Relaxed surfaces of Ni2PtP (Cmcm)

Miller indices refer to the conventional cell with roughly a = 3.5 Å, b = 8.3 Å, c = 6.5 Å. A slab's termination, or an adsorbate's site, needn't be the most stable one. Unless it was free, the lattice is the bulk crystal's, which may come from another functional.

A (112) slab (16 Ni, 8 P and 8 Pt atoms), relaxed in r2SCAN:
32
Lattice="4.4805 0 0 -1.7706 9.2137 0 0 0 22.3105" pbc="T T F"
P 0.698 0.752 7.216
Ni 1.954 2.547 7.296
Pt 3.307 5.063 7.725
Ni -1.118 7.755 7.679
Pt 2.888 0.063 7.756
Ni 1.085 6.553 7.824
P 1.023 4.347 8.044
Ni -0.283 2.458 8.308
Ni 0.664 0.376 9.444
P 2.013 7.704 9.439
Pt 2.045 2.725 9.924
Ni 1.981 5.465 9.937
Ni -0.206 4.273 10.069
Pt -0.289 7.046 10.132
Ni 2.897 0.184 10.598
P -0.254 2.062 10.551
Ni 1.999 7.323 11.712
P 0.67 5.445 11.76
Pt 0.705 0.461 12.179
Ni 0.622 3.234 12.241
Ni 2.915 2.042 12.373
Pt 2.852 4.782 12.386
Ni -0.249 7.131 12.866
P 1.113 9.017 12.872
Ni 0.699 5.049 14.002
P -0.607 3.16 14.266
Ni 3.811 0.954 14.486
Pt 1.589 2.444 14.585
Pt 2.008 7.444 14.555
Ni -0.237 8.966 14.631
Ni 2.942 4.96 15.014
P -0.282 6.755 15.095

A (112) slab with H2O added as an adsorbate (2 H, 32 Ni, 1 O, 16 P and 16 Pt atoms), relaxed in r2SCAN with the first 32 atoms held:
67
Lattice="8.9611 0 0 -1.7706 9.2137 0 0 0 22.3105" pbc="T T F"
P 0.698 0.752 5.966
P 5.178 0.752 5.966
Ni 1.954 2.547 6.046
Ni 6.435 2.547 6.046
Ni -1.118 7.755 6.429
Ni 3.363 7.755 6.429
Pt 2.888 0.063 6.506
Pt 7.368 0.063 6.506
Pt 3.307 5.063 6.475
Pt 7.788 5.063 6.475
Ni 1.085 6.553 6.574
Ni 5.566 6.553 6.574
P 1.023 4.347 6.794
P 5.503 4.347 6.794
Ni -0.283 2.458 7.058
Ni 4.197 2.458 7.058
Ni 0.664 0.376 8.194
Ni 5.145 0.376 8.194
P 2.013 7.704 8.189
P 6.493 7.704 8.189
Pt 2.045 2.725 8.674
Pt 6.525 2.725 8.674
Ni 1.981 5.465 8.687
Ni 6.461 5.465 8.687
Ni -0.206 4.273 8.819
Ni 4.274 4.273 8.819
Pt -0.289 7.046 8.882
Pt 4.191 7.046 8.882
Ni 2.897 0.184 9.348
Ni 7.378 0.184 9.348
P -0.254 2.062 9.301
P 4.227 2.062 9.301
P 0.674 5.438 10.514
P 5.142 5.446 10.508
Ni 1.999 7.318 10.459
Ni 6.481 7.323 10.46
Pt 0.707 0.463 10.929
Pt 5.184 0.465 10.928
Ni 0.622 3.238 10.987
Ni 5.104 3.235 10.985
Ni 2.915 2.047 11.118
Ni 7.396 2.045 11.124
Pt 7.32 4.784 11.132
Pt 2.856 4.794 11.206
Ni -0.247 7.126 11.62
Ni 4.233 7.144 11.607
P 1.109 9.016 11.613
P 5.595 9.022 11.616
Ni 0.697 5.045 12.751
Ni 5.144 5.052 12.755
P 3.856 3.158 13.008
P 8.351 3.156 13.021
Ni 3.811 0.955 13.228
Ni 8.287 0.955 13.238
Pt 1.576 2.406 13.33
Pt 6.059 2.451 13.328
Pt 2.02 7.449 13.279
Pt 6.49 7.444 13.298
Ni -0.233 8.959 13.387
Ni 4.247 8.975 13.379
Ni 7.412 4.958 13.749
P 4.209 6.772 13.831
Ni 2.95 4.937 13.896
P -0.284 6.751 13.851
H 1.676 3.894 15.725
O 2.151 4.739 15.778
H 1.46 5.412 15.863

A (112) slab with NH3 added as an adsorbate (3 H, 1 N, 32 Ni, 16 P and 16 Pt atoms), relaxed in r2SCAN with the first 32 atoms held:
68
Lattice="8.9611 0 0 -1.7706 9.2137 0 0 0 22.3105" pbc="T T F"
P 0.698 0.752 5.966
P 5.178 0.752 5.966
Ni 1.954 2.547 6.046
Ni 6.435 2.547 6.046
Ni -1.118 7.755 6.429
Ni 3.363 7.755 6.429
Pt 2.888 0.063 6.506
Pt 7.368 0.063 6.506
Pt 3.307 5.063 6.475
Pt 7.788 5.063 6.475
Ni 1.085 6.553 6.574
Ni 5.566 6.553 6.574
P 1.023 4.347 6.794
P 5.503 4.347 6.794
Ni -0.283 2.458 7.058
Ni 4.197 2.458 7.058
Ni 0.664 0.376 8.194
Ni 5.145 0.376 8.194
P 2.013 7.704 8.189
P 6.493 7.704 8.189
Pt 2.045 2.725 8.674
Pt 6.525 2.725 8.674
Ni 1.981 5.465 8.687
Ni 6.461 5.465 8.687
Ni -0.206 4.273 8.819
Ni 4.274 4.273 8.819
Pt -0.289 7.046 8.882
Pt 4.191 7.046 8.882
Ni 2.897 0.184 9.348
Ni 7.378 0.184 9.348
P -0.254 2.062 9.301
P 4.227 2.062 9.301
P 0.675 5.438 10.514
P 5.141 5.444 10.507
Ni 1.997 7.317 10.459
Ni 6.48 7.322 10.46
Pt 0.705 0.463 10.93
Pt 5.183 0.464 10.925
Ni 0.622 3.24 10.986
Ni 5.104 3.235 10.986
Ni 2.913 2.046 11.117
Ni 7.395 2.046 11.124
Pt 7.319 4.782 11.127
Pt 2.856 4.797 11.227
Ni -0.25 7.125 11.62
Ni 4.232 7.144 11.604
P 1.108 9.017 11.612
P 5.594 9.023 11.615
Ni 0.694 5.047 12.752
Ni 5.144 5.054 12.756
P 3.856 3.155 13.005
P 8.346 3.158 13.02
Ni 3.811 0.956 13.225
Ni 8.281 0.957 13.238
Pt 1.573 2.405 13.322
Pt 6.056 2.453 13.334
Pt 6.49 7.446 13.299
Pt 2.013 7.455 13.28
Ni -0.237 8.96 13.384
Ni 4.245 8.977 13.376
Ni 7.41 4.963 13.744
P 4.206 6.776 13.824
Ni 2.931 4.929 13.9
P -0.283 6.754 13.854
H 1.298 4.668 15.784
N 2.312 4.741 15.79
H 2.677 3.901 16.225
H 2.565 5.539 16.361
